Relaxed structures from a DFT study of the C54 TiSi2(001) / 6.8 Cl atoms per nm² / C54 TiSi2(001) junction

They can include metastable forms and reference structures, such as a clean host or a free molecule. Learned potentials proposed many of the starting structures, and made any amorphous part.

The stack (Cl4Si60Ti30), relaxed in r2SCAN under constraints:
94
Lattice="8.2279 0 0 -4.1139 7.1682 0 0 0 37" pbc="T T F"
Ti 2.057 1.195 6.5
Si 4.834 1.195 6.5
Si 7.508 1.195 6.5
Ti -2.057 3.584 6.5
Si 0.72 3.584 6.5
Si 3.394 3.584 6.5
Si -3.394 5.973 6.5
Si -0.72 5.973 6.5
Ti 2.057 5.973 6.5
Ti 0 0 8.63
Si 2.777 0 8.63
Si 5.451 0 8.63
Si -1.337 2.389 8.63
Si 1.337 2.389 8.63
Ti 4.114 2.389 8.63
Ti 0 4.779 8.63
Si 2.777 4.779 8.63
Si 5.451 4.779 8.63
Si 3.391 1.181 10.732
Ti 6.171 1.196 10.746
Si 0.694 1.216 10.787
Si -0.738 3.597 10.807
Ti 2.055 3.594 10.788
Si 4.823 3.588 10.826
Ti -2.072 5.972 10.756
Si 0.726 5.976 10.782
Si 3.411 5.976 10.846
Si 1.516 0.148 12.805
Si 6.747 0.046 12.906
Si 5.299 2.25 12.851
Si 2.794 2.297 12.896
Si 1.306 4.815 12.949
Si -1.341 4.861 12.892
Ti 0.001 7.13 12.93
Ti -0.011 2.427 12.963
Ti 4.081 4.766 13.07
Si 0.15 0.097 14.634
Si 6.001 3.487 14.608
Si 2.26 3.586 14.89
Ti -0.149 4.756 15.158
Ti 2.099 6.117 15.175
Cl 4.037 0.047 15.342
Si 0.533 2.212 15.699
Cl 6.481 0.622 17.177
Cl -2.009 5.548 17.166
Ti -1.353 3.153 17.343
Cl 4.246 2.925 17.351
Si 1.014 4.528 17.553
Si 1.052 2.068 17.963
Ti 7.081 0.85 19.549
Ti 2.95 3.253 19.482
Ti -1.137 5.553 19.505
Si 1.844 0.741 19.643
Si 1.631 5.648 19.584
Si 4.338 0.611 19.737
Si 0.022 3.287 19.695
Si 5.696 3.318 19.709
Si 4.231 5.557 19.72
Si 2.246 2.034 21.731
Ti 5.03 2.003 21.742
Si -0.413 2.004 21.752
Si -1.851 4.422 21.778
Ti 0.93 4.406 21.752
Si 3.686 4.394 21.767
Si -0.43 6.746 21.79
Ti -3.199 6.804 21.757
Si 2.278 6.812 21.769
Si 0.185 0.83 23.9
Ti 2.97 0.83 23.889
Si 5.761 0.821 23.889
Ti -1.134 3.215 23.894
Si 1.656 3.217 23.898
Si 4.304 3.207 23.894
Si -2.469 5.608 23.9
Si 0.201 5.592 23.91
Ti 2.976 5.603 23.902
Ti 0.925 2.017 26.041
Si 3.702 2.017 26.041
Si 6.376 2.017 26.041
Si -0.412 4.406 26.041
Si 2.262 4.406 26.041
Ti 5.039 4.406 26.041
Si -1.852 6.796 26.041
Ti 0.925 6.796 26.041
Si 3.702 6.796 26.041
Si 1.645 0.822 28.171
Si 4.319 0.822 28.171
Ti 7.096 0.822 28.171
Si 0.205 3.211 28.171
Ti 2.982 3.211 28.171
Si 5.759 3.211 28.171
Ti -1.132 5.601 28.171
Si 1.645 5.601 28.171
Si 4.319 5.601 28.171

The stack (Cl4Si60Ti30), relaxed in r2SCAN under constraints:
94
Lattice="8.2279 0 0 -4.1139 7.1682 0 0 0 37" pbc="T T F"
Ti 2.057 1.195 6.5
Si 4.834 1.195 6.5
Si 7.508 1.195 6.5
Ti -2.057 3.584 6.5
Si 0.72 3.584 6.5
Si 3.394 3.584 6.5
Si -3.394 5.973 6.5
Si -0.72 5.973 6.5
Ti 2.057 5.973 6.5
Ti 0 0 8.63
Si 2.777 0 8.63
Si 5.451 0 8.63
Si -1.337 2.389 8.63
Si 1.337 2.389 8.63
Ti 4.114 2.389 8.63
Ti 0 4.779 8.63
Si 2.777 4.779 8.63
Si 5.451 4.779 8.63
Ti 6.183 1.194 10.75
Ti -2.037 5.952 10.737
Si 0.707 1.178 10.792
Si 3.395 1.22 10.791
Si -0.711 3.601 10.827
Ti 2.049 3.586 10.819
Si 4.822 3.601 10.811
Si 0.75 5.952 10.796
Si 3.428 5.953 10.799
Si 1.512 0.022 12.816
Si 5.366 2.328 12.833
Si 2.7 7.09 12.827
Si -1.231 4.941 12.917
Ti 4.152 0.027 12.963
Ti -0.077 2.334 12.991
Si 2.655 2.314 12.966
Si 1.443 4.882 13.002
Ti 4.169 4.782 13.069
Si 0.081 0.05 14.618
Si -1.994 3.546 14.604
Ti 4.025 2.43 15.048
Si 1.333 2.453 15.242
Si 2.623 4.583 15.22
Ti 0.084 4.857 15.188
Cl 4.501 0.124 15.388
Cl -1.603 5.621 17.103
Cl 6.987 0.842 17.175
Cl 4.718 2.993 17.332
Ti -0.831 3.258 17.34
Si 1.538 4.571 17.48
Si 1.54 2.147 17.726
Si 2.29 0.904 19.541
Ti 7.577 0.967 19.495
Ti 3.418 3.35 19.454
Ti -0.663 5.651 19.451
Si 2.106 5.769 19.498
Si 0.574 3.348 19.623
Si 4.801 0.717 19.673
Si 6.225 3.427 19.699
Si 4.692 5.65 19.667
Si 0.075 2.118 21.7
Si 2.731 2.139 21.677
Ti 5.511 2.104 21.689
Si -1.349 4.54 21.728
Ti 1.417 4.519 21.686
Si 4.169 4.498 21.717
Ti -2.711 6.917 21.681
Si 0.051 6.852 21.727
Si 2.764 6.914 21.71
Si 0.669 0.935 23.838
Ti 3.457 0.935 23.831
Si 6.25 0.924 23.831
Ti -0.649 3.322 23.839
Si 2.14 3.324 23.838
Si 4.793 3.315 23.837
Si -1.99 5.721 23.839
Ti 3.459 5.71 23.845
Si 0.686 5.7 23.85
Ti 1.41 2.124 25.982
Si 4.187 2.124 25.982
Si 6.861 2.124 25.982
Si 0.073 4.514 25.982
Si 2.747 4.514 25.982
Ti 5.524 4.514 25.982
Si -1.367 6.903 25.982
Ti 1.41 6.903 25.982
Si 4.187 6.903 25.982
Si 2.13 0.93 28.113
Si 4.804 0.93 28.113
Ti 7.581 0.93 28.113
Si 0.69 3.319 28.113
Ti 3.467 3.319 28.113
Si 6.244 3.319 28.113
Ti -0.647 5.709 28.113
Si 2.13 5.709 28.113
Si 4.804 5.709 28.113

The stack (Cl4Si60Ti30), relaxed in r2SCAN under constraints:
94
Lattice="8.2279 0 0 -4.1139 7.1682 0 0 0 37" pbc="T T F"
Ti 2.057 1.195 6.5
Si 4.834 1.195 6.5
Si 7.508 1.195 6.5
Ti -2.057 3.584 6.5
Si 0.72 3.584 6.5
Si 3.394 3.584 6.5
Si -3.394 5.973 6.5
Si -0.72 5.973 6.5
Ti 2.057 5.973 6.5
Ti 0 0 8.63
Si 2.777 0 8.63
Si 5.451 0 8.63
Si -1.337 2.389 8.63
Si 1.337 2.389 8.63
Ti 4.114 2.389 8.63
Ti 0 4.779 8.63
Si 2.777 4.779 8.63
Si 5.451 4.779 8.63
Si 3.393 1.181 10.729
Si 0.714 5.979 10.744
Si 0.705 1.204 10.818
Ti 6.176 1.2 10.761
Si -0.717 3.589 10.816
Ti 2.063 3.585 10.781
Si 4.839 3.575 10.828
Ti -2.075 5.973 10.773
Si 3.408 5.969 10.823
Si 1.45 0.094 12.878
Si 2.795 2.262 12.878
Si 5.331 2.293 12.89
Si -1.266 4.87 12.884
Si 1.371 4.889 12.883
Ti -0.005 7.145 12.921
Si 2.661 7.132 12.887
Ti -0.009 2.399 13.005
Ti 4.143 4.804 13.038
Si 6.061 3.618 14.628
Si -0.009 0.049 14.72
Si 2.191 3.574 14.761
Ti 0.048 4.852 15.108
Cl 4.062 0.08 15.294
Si 0.461 2.272 15.711
Cl 4.046 3.455 17.243
Cl 6.245 0.983 17.262
Ti -1.403 3.476 17.33
Cl -2.195 5.894 17.277
Ti 3.145 5.842 17.468
Si 0.875 4.72 17.63
Si 0.94 2.227 17.992
Ti 2.849 3.519 19.518
Ti 7.015 1.118 19.576
Ti -1.195 5.815 19.572
Si 1.531 5.964 19.599
Si 1.75 0.999 19.721
Si -0.021 3.535 19.737
Si 4.181 5.872 19.725
Si 4.251 0.906 19.77
Si 5.65 3.583 19.765
Si -0.482 2.259 21.807
Si 2.178 2.298 21.77
Ti 4.958 2.275 21.802
Si -1.923 4.683 21.823
Ti 0.866 4.678 21.784
Si 3.607 4.661 21.777
Si -0.501 7.024 21.829
Ti -3.277 7.057 21.805
Si 2.2 7.077 21.794
Si 0.112 1.093 23.94
Ti 2.899 1.095 23.931
Si 5.687 1.081 23.932
Ti -1.209 3.479 23.934
Si 1.58 3.481 23.934
Si 4.229 3.481 23.929
Si -2.545 5.874 23.942
Si 0.124 5.855 23.946
Ti 2.901 5.867 23.931
Ti 0.846 2.284 26.08
Si 3.622 2.284 26.08
Si 6.296 2.284 26.08
Si -0.491 4.674 26.08
Si 2.183 4.674 26.08
Ti 4.959 4.674 26.08
Si -1.931 7.063 26.08
Ti 0.846 7.063 26.08
Si 3.622 7.063 26.08
Si 1.565 1.09 28.21
Si 4.239 1.09 28.21
Ti 7.016 1.09 28.21
Si 0.126 3.479 28.21
Ti 2.902 3.479 28.21
Si 5.679 3.479 28.21
Ti -1.211 5.869 28.21
Si 1.565 5.869 28.21
Si 4.239 5.869 28.21

The stack (Cl4Si60Ti30), relaxed in r2SCAN under constraints:
94
Lattice="8.2279 0 0 -4.1139 7.1682 0 0 0 37" pbc="T T F"
Ti 2.057 1.195 6.5
Si 4.834 1.195 6.5
Si 7.508 1.195 6.5
Ti -2.057 3.584 6.5
Si 0.72 3.584 6.5
Si 3.394 3.584 6.5
Si -3.394 5.973 6.5
Si -0.72 5.973 6.5
Ti 2.057 5.973 6.5
Ti 0 0 8.63
Si 2.777 0 8.63
Si 5.451 0 8.63
Si -1.337 2.389 8.63
Si 1.337 2.389 8.63
Ti 4.114 2.389 8.63
Ti 0 4.779 8.63
Si 2.777 4.779 8.63
Si 5.451 4.779 8.63
Ti 6.173 1.197 10.744
Ti -2.042 5.949 10.747
Si 0.692 1.193 10.788
Si 3.394 1.219 10.781
Si -0.717 3.599 10.826
Ti 2.047 3.593 10.81
Si 4.82 3.593 10.82
Si 0.743 5.951 10.797
Si 3.422 5.963 10.802
Si 1.491 0.042 12.797
Si 2.679 7.106 12.832
Ti 4.13 0.016 12.948
Si 2.681 2.335 12.932
Si 5.37 2.287 12.859
Si -1.243 4.885 12.929
Ti -0.071 2.36 13
Ti 4.179 4.799 13.045
Si 1.439 4.882 13.006
Si 0.079 0.058 14.609
Si 6.182 3.514 14.65
Ti 3.99 2.354 15.042
Si 1.393 2.399 15.178
Si 2.665 4.587 15.211
Ti 0.082 4.715 15.216
Cl 0.135 7.139 15.396
Cl 6.845 0.959 17.112
Cl -2.21 5.634 17.157
Si 0.649 3.247 17.323
Cl 3.898 2.358 17.41
Ti 6.211 3.251 17.403
Si 2.085 5.116 17.671
Ti 6.353 0.718 19.468
Ti 2.232 2.975 19.458
Si -0.504 3.065 19.482
Si 0.698 5.624 19.545
Si 3.578 5.204 19.565
Ti -1.963 5.45 19.561
Si 3.428 0.534 19.721
Si 0.867 0.816 19.652
Si 5.127 3.152 19.709
Si 1.5 6.637 21.65
Si 1.493 1.855 21.722
Ti 4.272 1.852 21.694
Si 7.036 1.88 21.677
Ti 0.138 4.247 21.669
Si 2.866 4.208 21.67
Ti 4.228 6.62 21.653
Si 5.626 4.274 21.755
Si -1.241 6.61 21.768
Si 4.98 0.642 23.822
Si 7.625 0.659 23.811
Ti 6.307 3.045 23.837
Si 0.861 3.051 23.831
Si 3.525 3.05 23.824
Si -0.587 5.427 23.841
Ti 2.189 5.433 23.807
Si 4.96 5.452 23.84
Ti 2.191 0.659 23.854
Ti 0.13 1.854 25.975
Si 2.907 1.854 25.975
Si 5.581 1.854 25.975
Si -1.207 4.243 25.975
Si 1.467 4.243 25.975
Ti 4.244 4.243 25.975
Si -2.647 6.633 25.975
Ti 0.13 6.633 25.975
Si 2.907 6.633 25.975
Si 0.85 0.659 28.105
Si 3.524 0.659 28.105
Ti 6.301 0.659 28.105
Si -0.59 3.048 28.105
Ti 2.187 3.048 28.105
Si 4.963 3.048 28.105
Ti -1.927 5.438 28.105
Si 0.85 5.438 28.105
Si 3.524 5.438 28.105

The stack (Cl4Si58Ti29), relaxed in r2SCAN under constraints:
91
Lattice="8.2279 0 0 -4.1139 7.1682 0 0 0 37" pbc="T T F"
Ti 2.057 1.195 6.5
Si 4.834 1.195 6.5
Si 7.508 1.195 6.5
Ti -2.057 3.584 6.5
Si 0.72 3.584 6.5
Si 3.394 3.584 6.5
Si -3.394 5.973 6.5
Si -0.72 5.973 6.5
Ti 2.057 5.973 6.5
Ti 0 0 8.63
Si 2.777 0 8.63
Si 5.451 0 8.63
Si -1.337 2.389 8.63
Si 1.337 2.389 8.63
Ti 4.114 2.389 8.63
Ti 0 4.779 8.63
Si 2.777 4.779 8.63
Si 5.451 4.779 8.63
Si 3.372 1.206 10.738
Ti 6.161 1.21 10.746
Si 0.702 5.97 10.744
Si 0.691 1.214 10.816
Ti 2.053 3.583 10.798
Si 4.817 3.606 10.832
Ti -2.067 5.967 10.751
Si 3.414 5.968 10.801
Si -0.703 3.571 10.853
Si 1.453 0.082 12.837
Si 2.664 7.115 12.819
Si 5.296 2.305 12.866
Si -1.298 4.892 12.895
Si 1.357 4.945 12.889
Ti -0.006 7.16 12.902
Si 2.776 2.256 12.951
Ti -0.022 2.334 13.083
Ti 4.126 4.862 13.061
Si 6.113 3.529 14.611
Si 4.104 7.157 14.594
Si 2.084 3.631 14.751
Ti -0.004 4.894 15.118
Cl 4.257 0.06 15.318
Cl 6.711 1.156 17.132
Cl -2.409 5.893 17.135
Cl 3.73 3.095 17.192
Ti -1.856 3.511 17.368
Si 0.62 4.403 17.566
Ti 2.5 3.395 19.416
Ti -1.672 5.792 19.442
Si 1.155 5.866 19.403
Ti 6.596 1.065 19.508
Si -0.26 3.315 19.46
Si 3.76 0.869 19.644
Si 1.166 1.142 19.64
Si 5.289 3.509 19.639
Si 3.702 5.713 19.665
Ti 0.412 4.61 21.618
Si -0.944 2.241 21.682
Si 1.775 2.234 21.69
Ti 4.528 2.215 21.654
Si -2.339 4.635 21.689
Si 3.158 4.587 21.7
Ti -3.721 7.001 21.686
Si -0.965 6.964 21.701
Si 1.755 6.983 21.676
Si -0.338 1.037 23.808
Ti 2.452 1.022 23.822
Si 5.24 1.01 23.8
Ti -1.66 3.419 23.819
Si 1.122 3.424 23.806
Si 3.785 3.403 23.812
Si -2.989 5.802 23.819
Si -0.32 5.791 23.805
Ti 2.453 5.796 23.823
Ti 0.391 2.22 25.959
Si 3.168 2.22 25.959
Si 5.842 2.22 25.959
Si -0.946 4.61 25.959
Si 1.728 4.61 25.959
Ti 4.505 4.61 25.959
Si -2.386 6.999 25.959
Ti 0.391 6.999 25.959
Si 3.168 6.999 25.959
Si 1.111 1.026 28.089
Si 3.785 1.026 28.089
Ti 6.562 1.026 28.089
Si -0.329 3.415 28.089
Ti 2.448 3.415 28.089
Si 5.225 3.415 28.089
Ti -1.666 5.804 28.089
Si 1.111 5.804 28.089
Si 3.785 5.804 28.089

The stack (Cl4Si58Ti29), relaxed in r2SCAN under constraints:
91
Lattice="8.2279 0 0 -4.1139 7.1682 0 0 0 37" pbc="T T F"
Ti 2.057 1.195 6.5
Si 4.834 1.195 6.5
Si 7.508 1.195 6.5
Ti -2.057 3.584 6.5
Si 0.72 3.584 6.5
Si 3.394 3.584 6.5
Si -3.394 5.973 6.5
Si -0.72 5.973 6.5
Ti 2.057 5.973 6.5
Ti 0 0 8.63
Si 2.777 0 8.63
Si 5.451 0 8.63
Si -1.337 2.389 8.63
Si 1.337 2.389 8.63
Ti 4.114 2.389 8.63
Ti 0 4.779 8.63
Si 2.777 4.779 8.63
Si 5.451 4.779 8.63
Si 3.398 1.201 10.738
Si 0.728 5.979 10.739
Si 0.678 1.208 10.777
Ti 6.169 1.196 10.757
Si -0.738 3.589 10.794
Ti 2.056 3.607 10.775
Ti -2.061 5.969 10.791
Si 4.828 3.586 10.853
Si 3.403 5.976 10.861
Si 1.4 0.127 12.825
Ti 4.056 0.009 12.912
Si 5.357 2.223 12.886
Si 2.717 2.295 12.875
Si -1.204 4.799 12.896
Si 1.312 4.886 12.936
Si 2.573 7.086 12.93
Ti -0.018 2.379 12.96
Ti 4.109 4.78 13.085
Si -0.006 0.073 14.664
Si -1.948 3.418 14.663
Si 1.868 3.485 14.782
Ti 4.048 2.276 15.073
Cl -0.354 7.134 15.326
Si 0.001 2.292 15.663
Cl 6.423 0.264 17.503
Cl 3.914 2.618 17.484
Cl -1.75 5.078 17.491
Ti 6.491 2.685 17.746
Si -0.135 2.654 19.774
Ti 6.655 0.308 19.863
Ti 2.641 2.648 19.915
Ti -1.558 5.026 19.876
Si 3.856 0.104 20.043
Si 1.31 0.433 20.019
Si 5.458 2.736 20.044
Si 1.289 5.082 19.982
Si 3.867 4.912 20.065
Si -0.815 1.499 22.01
Si 1.882 1.48 22.108
Ti 4.637 1.458 22.057
Ti 0.516 3.845 22.066
Si 3.26 3.844 22.122
Si -2.224 3.889 22.096
Si -0.854 6.217 22.112
Si 1.877 6.236 22.072
Ti 4.627 6.261 22.065
Ti 2.575 0.272 24.226
Si 5.368 0.269 24.211
Si 8.003 0.286 24.2
Si 1.245 2.666 24.226
Si 3.914 2.655 24.223
Ti 6.696 2.661 24.205
Si -0.2 5.05 24.222
Si -2.878 5.058 24.219
Ti 2.573 5.053 24.224
Ti 0.518 1.469 26.362
Si 3.295 1.469 26.362
Si 5.969 1.469 26.362
Si -0.819 3.858 26.362
Si 1.855 3.858 26.362
Ti 4.632 3.858 26.362
Si -2.259 6.248 26.362
Ti 0.518 6.248 26.362
Si 3.295 6.248 26.362
Si 1.238 0.274 28.492
Si 3.912 0.274 28.492
Ti 6.689 0.274 28.492
Si -0.202 2.663 28.492
Ti 2.575 2.663 28.492
Si 5.352 2.663 28.492
Ti -1.539 5.053 28.492
Si 1.238 5.053 28.492
Si 3.912 5.053 28.492

The stack (Cl4Si58Ti29), relaxed in r2SCAN under constraints:
91
Lattice="8.2279 0 0 -4.1139 7.1682 0 0 0 37" pbc="T T F"
Ti 2.057 1.195 6.5
Si 4.834 1.195 6.5
Si 7.508 1.195 6.5
Ti -2.057 3.584 6.5
Si 0.72 3.584 6.5
Si 3.394 3.584 6.5
Si -3.394 5.973 6.5
Si -0.72 5.973 6.5
Ti 2.057 5.973 6.5
Ti 0 0 8.63
Si 2.777 0 8.63
Si 5.451 0 8.63
Si -1.337 2.389 8.63
Si 1.337 2.389 8.63
Ti 4.114 2.389 8.63
Ti 0 4.779 8.63
Si 2.777 4.779 8.63
Si 5.451 4.779 8.63
Si 0.738 1.176 10.773
Si 3.396 1.198 10.783
Ti 6.181 1.193 10.77
Si -0.722 3.579 10.763
Ti 2.061 3.584 10.764
Si 4.832 3.595 10.787
Ti -2.05 5.962 10.77
Si 0.736 5.978 10.776
Si 3.394 5.955 10.787
Ti 0.014 2.385 12.886
Si 2.766 2.385 12.892
Si 5.479 2.416 12.895
Si -1.37 4.732 12.895
Si 1.356 4.783 12.893
Si -2.752 7.158 12.9
Ti 0.001 7.164 12.932
Si 2.76 7.161 12.905
Ti 4.111 4.78 12.988
Si 4.932 1.302 14.943
Si 0.827 3.64 14.932
Si -0.764 5.831 14.932
Si 7.5 1.098 14.966
Ti 2.083 1.147 15.083
Si 3.413 3.436 15.123
Ti 2.068 5.961 15.133
Si -3.418 6.14 15.125
Ti 6.16 3.602 15.174
Si 3.924 4.914 16.898
Ti -1.811 5.929 17.263
Cl 2.384 1.138 17.442
Cl -1.458 3.459 17.522
Cl 0.741 6.084 17.451
Si 4.394 5.222 19.15
Cl 0.97 2.959 19.476
Ti 0.518 5.241 19.701
Si -1.805 6.206 19.962
Si 2.663 6.516 20.151
Ti 4.683 0.407 21.818
Si 1.946 0.513 21.797
Ti 0.609 2.857 21.837
Si -0.863 5.066 21.838
Ti 4.655 5.173 21.781
Si 7.648 0.547 21.927
Si 3.43 2.675 21.943
Si 6.003 2.865 21.93
Si 1.807 5.182 21.929
Si 1.311 1.604 24.012
Si 3.986 1.585 24.017
Ti 6.753 1.611 24.028
Si -0.145 4.008 24.008
Ti 2.642 3.993 23.987
Si 5.409 3.994 24
Ti -1.476 6.393 23.965
Si 1.289 6.403 23.977
Si 3.978 6.385 23.973
Ti 0.589 0.407 26.15
Si 3.366 0.407 26.15
Si 6.04 0.407 26.15
Si -0.748 2.797 26.15
Si 1.926 2.797 26.15
Ti 4.703 2.797 26.15
Si -2.188 5.186 26.15
Ti 0.589 5.186 26.15
Si 3.366 5.186 26.15
Si -0.131 1.602 28.28
Ti 2.646 1.602 28.28
Si 5.423 1.602 28.28
Ti -1.468 3.991 28.28
Si 1.309 3.991 28.28
Si 3.983 3.991 28.28
Si -2.805 6.381 28.28
Si -0.131 6.381 28.28
Ti 2.646 6.381 28.28

The stack (Cl4Si60Ti30), relaxed in r2SCAN under constraints:
94
Lattice="8.2279 0 0 -4.1139 7.1682 0 0 0 37" pbc="T T F"
Ti 2.057 1.195 6.5
Si 4.834 1.195 6.5
Si 7.508 1.195 6.5
Ti -2.057 3.584 6.5
Si 0.72 3.584 6.5
Si 3.394 3.584 6.5
Si -3.394 5.973 6.5
Si -0.72 5.973 6.5
Ti 2.057 5.973 6.5
Ti 0 0 8.63
Si 2.777 0 8.63
Si 5.451 0 8.63
Si -1.337 2.389 8.63
Si 1.337 2.389 8.63
Ti 4.114 2.389 8.63
Ti 0 4.779 8.63
Si 2.777 4.779 8.63
Si 5.451 4.779 8.63
Ti 6.158 1.207 10.749
Si 0.69 1.227 10.781
Si 3.388 1.19 10.776
Si -0.719 3.572 10.812
Ti 2.083 3.579 10.753
Si 4.846 3.564 10.793
Ti -2.071 5.974 10.8
Si 0.714 5.951 10.814
Si 3.405 5.983 10.803
Si 6.771 0.066 12.837
Si 1.431 0.174 12.834
Si 2.783 2.316 12.859
Si 5.274 2.296 12.899
Si 1.339 4.636 12.895
Si -1.256 4.803 12.875
Ti 4.188 4.797 12.93
Ti -0.03 2.392 13.015
Ti -0.022 7.107 12.986
Si 0.021 0.212 14.689
Si 6.057 3.542 14.674
Si 2.478 5.648 14.686
Ti 0.064 4.871 15.073
Cl -0.724 7.115 15.31
Si -0.13 2.402 15.72
Cl 3.416 3.202 17.131
Cl 5.682 0.744 17.221
Cl -2.897 5.679 17.288
Ti 6.163 3.276 17.35
Ti 2.509 5.572 17.427
Si 0.263 4.474 17.626
Si 0.324 1.991 17.97
Ti 6.406 0.874 19.538
Ti 2.235 3.281 19.484
Ti -1.816 5.591 19.55
Si 0.909 5.743 19.577
Si 3.636 0.687 19.732
Si 1.146 0.772 19.705
Si -0.661 3.296 19.689
Si 5.013 3.327 19.728
Si 3.541 5.624 19.717
Si 1.56 2.07 21.745
Ti 0.242 4.44 21.74
Si -1.104 2.018 21.772
Ti 4.338 2.038 21.781
Si -2.545 4.438 21.782
Si 2.983 4.417 21.759
Ti -3.891 6.82 21.775
Si -1.117 6.796 21.794
Si 1.584 6.842 21.766
Si 5.073 0.845 23.905
Ti 2.285 0.86 23.901
Si 7.729 0.859 23.91
Ti -1.824 3.242 23.902
Si 0.964 3.249 23.902
Si 3.613 3.246 23.905
Si -3.153 5.637 23.911
Si -0.491 5.617 23.91
Ti 2.287 5.632 23.902
Ti 0.234 2.049 26.05
Si 3.011 2.049 26.05
Si 5.685 2.049 26.05
Si -1.103 4.439 26.05
Si 1.571 4.439 26.05
Ti 4.348 4.439 26.05
Si -2.543 6.828 26.05
Ti 0.234 6.828 26.05
Si 3.011 6.828 26.05
Si 0.954 0.855 28.18
Si 3.628 0.855 28.18
Ti 6.405 0.855 28.18
Si -0.486 3.244 28.18
Ti 2.291 3.244 28.18
Si 5.068 3.244 28.18
Ti -1.823 5.633 28.18
Si 0.954 5.633 28.18
Si 3.628 5.633 28.18

The stack (Cl4Si58Ti29), relaxed in r2SCAN under constraints:
91
Lattice="8.2279 0 0 -4.1139 7.1682 0 0 0 37" pbc="T T F"
Ti 2.057 1.195 6.5
Si 4.834 1.195 6.5
Si 7.508 1.195 6.5
Ti -2.057 3.584 6.5
Si 0.72 3.584 6.5
Si 3.394 3.584 6.5
Si -3.394 5.973 6.5
Si -0.72 5.973 6.5
Ti 2.057 5.973 6.5
Ti 0 0 8.63
Si 2.777 0 8.63
Si 5.451 0 8.63
Si -1.337 2.389 8.63
Si 1.337 2.389 8.63
Ti 4.114 2.389 8.63
Ti 0 4.779 8.63
Si 2.777 4.779 8.63
Si 5.451 4.779 8.63
Si 0.732 1.18 10.778
Si 3.389 1.203 10.784
Ti 6.175 1.194 10.771
Si -0.727 3.584 10.771
Ti 2.057 3.589 10.763
Si 4.831 3.598 10.787
Ti -2.056 5.966 10.771
Si 0.73 5.983 10.775
Si 3.391 5.957 10.787
Ti 4.102 0 12.934
Ti 0.008 2.386 12.901
Si 2.755 2.394 12.893
Si 5.473 2.414 12.889
Si -1.368 4.752 12.902
Si 1.361 4.801 12.886
Si 2.743 7.15 12.905
Si -2.759 7.156 12.903
Ti 4.114 4.779 12.993
Si 4.894 1.321 14.947
Si 0.814 3.677 14.915
Si 7.468 1.085 14.952
Si -0.762 5.853 14.951
Ti 2.055 1.16 15.083
Si 3.385 3.466 15.128
Ti 6.144 3.597 15.134
Si -3.45 6.132 15.142
Ti 2.028 5.975 15.186
Si 3.984 4.878 16.944
Ti -1.795 5.909 17.316
Cl 2.124 1.172 17.433
Cl -1.15 3.406 17.41
Cl 0.807 6.265 17.41
Si 4.524 5.114 19.192
Cl 1.064 3.35 19.579
Ti -1.239 3.957 19.794
Si -1.732 6.414 19.917
Si 4.684 2.831 20.091
Si 1.897 0.59 21.816
Ti 4.715 0.597 21.819
Ti 4.684 5.328 21.769
Si 7.547 0.589 21.924
Si 3.239 2.773 21.95
Ti 0.582 2.972 21.884
Si 6.192 2.96 21.94
Si -0.646 5.367 21.864
Si 1.953 5.599 21.975
Si 1.307 1.76 24.044
Si 3.98 1.757 24.014
Si -0.154 4.183 24.035
Ti 2.623 4.166 23.988
Si 5.382 4.174 23.974
Ti -1.487 6.553 23.995
Si 3.981 6.569 23.99
Ti 6.759 1.775 24.056
Si 1.269 6.583 24.05
Ti 0.566 0.589 26.172
Si 3.343 0.589 26.172
Si 6.017 0.589 26.172
Si -0.771 2.978 26.172
Si 1.903 2.978 26.172
Ti 4.68 2.978 26.172
Si -2.211 5.367 26.172
Ti 0.566 5.367 26.172
Si 3.343 5.367 26.172
Si -0.154 1.783 28.302
Ti 2.623 1.783 28.302
Si 5.4 1.783 28.302
Ti -1.491 4.173 28.302
Si 1.286 4.173 28.302
Si 3.96 4.173 28.302
Si -2.828 6.562 28.302
Si -0.154 6.562 28.302
Ti 2.623 6.562 28.302
